Relaxed structures: F-43m BeS(110) on Fm-3m BaTe(100)

3 cells of BeS(110) on 2 of BaTe(100), with [001] along [011]; the film is strained by +2.1% and −3.8% in the plane and −0.1% along its normal. The learned potential PET-MAD placed the film on the substrate, for up to three pairs of terminations. DFT then relaxed up to 6 Å on each side of the interface, with the rest of the substrate held and the rest of the film rigid, and the same atoms of each slab alone.

The interface (12 Ba, 33 Be, 33 S and 12 Te atoms), relaxed in r2SCAN+rVV10:
90
Lattice="4.9642 0 0 0 9.9285 0 0 0 51.2" pbc="T T F"
Te 0.005 0.005 6.78
Te 0.005 4.969 6.78
Ba 2.488 2.485 6.859
Ba 2.488 7.449 6.859
Ba 0.006 0.006 10.26
Te 2.486 2.489 10.281
Ba 0.006 4.97 10.26
Te 2.486 7.453 10.281
Te 0 0 13.782
Ba 2.482 2.482 13.782
Te 0 4.964 13.782
Ba 2.482 7.446 13.782
Ba 0 0 17.293
Te 2.482 2.482 17.293
Ba 0 4.964 17.293
Te 2.482 7.446 17.293
Ba 2.46 2.482 20.758
Te 4.942 4.992 20.789
Te 4.942 9.899 20.783
Ba 2.455 7.445 20.868
Te 2.471 2.477 24.16
Ba 4.915 0.093 24.269
Ba 4.915 4.863 24.283
Te 2.483 7.447 24.578
Be 1.685 7.466 27.059
S 0.376 2.506 27.189
S 0.456 5.804 27.196
S 0.461 9.133 27.193
Be 1.451 0.878 27.612
Be 1.446 4.134 27.624
S 2.941 7.47 28.827
Be 4.195 2.505 28.926
Be 4.213 5.849 28.893
Be 4.214 9.089 28.89
S 2.965 0.844 28.95
S 2.966 4.166 28.954
S 0.464 2.505 30.647
S 0.461 5.824 30.634
Be 1.742 7.469 30.594
S 0.461 9.115 30.634
Be 1.715 0.841 30.664
Be 1.714 4.169 30.666
S 2.947 0.85 32.352
Be 4.208 2.504 32.352
S 2.947 4.16 32.352
Be 4.208 5.814 32.352
S 2.947 7.469 32.352
Be 4.208 9.123 32.352
Be 1.726 0.849 34.07
S 0.465 2.505 34.07
Be 1.726 4.159 34.07
S 0.465 5.815 34.07
Be 1.726 7.468 34.07
S 0.465 9.124 34.07
S 2.947 0.85 35.789
Be 4.208 2.504 35.788
S 2.947 4.16 35.789
Be 4.208 5.814 35.788
S 2.947 7.469 35.789
Be 4.208 9.123 35.788
Be 1.726 0.849 37.507
S 0.465 2.505 37.507
Be 1.726 4.159 37.507
S 0.465 5.815 37.507
Be 1.726 7.468 37.507
S 0.465 9.124 37.507
S 2.947 0.85 39.226
Be 4.208 2.504 39.225
S 2.947 4.16 39.226
Be 4.208 5.814 39.225
S 2.947 7.469 39.226
Be 4.208 9.123 39.225
Be 1.721 0.848 40.914
S 0.457 2.504 40.946
Be 1.721 4.158 40.914
S 0.457 5.813 40.946
Be 1.721 7.467 40.914
S 0.457 9.123 40.946
S 2.95 0.848 42.639
S 2.95 4.158 42.639
S 2.95 7.467 42.639
Be 4.208 2.502 42.697
Be 4.208 5.811 42.697
Be 4.208 9.121 42.697
Be 1.38 0.846 43.939
Be 1.38 4.155 43.939
Be 1.38 7.465 43.939
S 0.398 2.5 44.447
S 0.398 5.81 44.447
S 0.398 9.119 44.447

The strained slab of F-43m BeS(110) alone (33 Be and 33 S atoms), relaxed in r2SCAN+rVV10:
66
Lattice="4.9642 0 0 0 9.9285 0 0 0 30.72" pbc="T T F"
S 0.4 2.506 6.691
S 0.4 5.816 6.691
S 0.4 9.125 6.691
Be 1.395 0.851 7.176
Be 1.395 4.161 7.176
Be 1.395 7.47 7.176
Be 4.203 2.506 8.433
Be 4.203 5.816 8.433
Be 4.203 9.125 8.433
S 2.943 0.852 8.502
S 2.943 4.161 8.502
S 2.943 7.47 8.502
Be 1.711 0.852 10.227
S 0.447 2.506 10.202
Be 1.711 4.161 10.227
S 0.447 5.816 10.202
Be 1.711 7.471 10.227
S 0.447 9.125 10.202
S 2.942 0.852 11.923
Be 4.202 2.506 11.923
S 2.942 4.162 11.923
Be 4.202 5.815 11.923
S 2.942 7.471 11.923
Be 4.202 9.125 11.923
Be 1.72 0.851 13.641
S 0.459 2.507 13.642
Be 1.72 4.161 13.641
S 0.459 5.816 13.642
Be 1.72 7.47 13.641
S 0.459 9.126 13.642
S 2.942 0.852 15.36
Be 4.202 2.506 15.36
S 2.942 4.162 15.36
Be 4.202 5.815 15.36
S 2.942 7.471 15.36
Be 4.202 9.125 15.36
Be 1.72 0.851 17.078
S 0.459 2.507 17.078
Be 1.72 4.161 17.078
S 0.459 5.816 17.078
Be 1.72 7.47 17.078
S 0.459 9.126 17.078
S 2.942 0.852 18.797
Be 4.202 2.506 18.797
S 2.942 4.162 18.797
Be 4.202 5.815 18.797
S 2.942 7.471 18.797
Be 4.202 9.125 18.797
Be 1.715 0.85 20.486
S 0.452 2.506 20.517
Be 1.715 4.16 20.486
S 0.452 5.815 20.517
Be 1.715 7.469 20.486
S 0.452 9.124 20.517
S 2.945 0.85 22.21
S 2.945 4.16 22.21
S 2.945 7.469 22.21
Be 4.202 2.504 22.269
Be 4.202 5.813 22.269
Be 4.202 9.123 22.269
Be 1.374 0.848 23.511
Be 1.374 4.157 23.511
Be 1.374 7.467 23.511
S 0.392 2.502 24.019
S 0.392 5.812 24.019
S 0.392 9.121 24.019
